Relaxed surfaces of SrCa2N2 (P-3m1)

Miller indices refer to the conventional cell with roughly a = 4.1 Å, c = 6.5 Å. A slab's termination, or an adsorbate's site, needn't be the most stable one. Unless it was free, the lattice is the bulk crystal's, which may come from another functional.

A (0001) slab (4 Ca, 4 N and 2 Sr atoms), relaxed in r2SCAN:
10
Lattice="3.973 0 0 -1.9865 3.4407 0 0 0 26.8898" pbc="T T F"
Ca 0 2.294 7.602
N 1.986 1.147 8.383
Sr 0 0 10.067
N 0 2.294 11.804
Ca 1.986 1.147 12.443
Ca 0 2.294 14.447
N 1.986 1.147 15.086
Sr 0 0 16.823
N 0 2.294 18.506
Ca 1.986 1.147 19.288
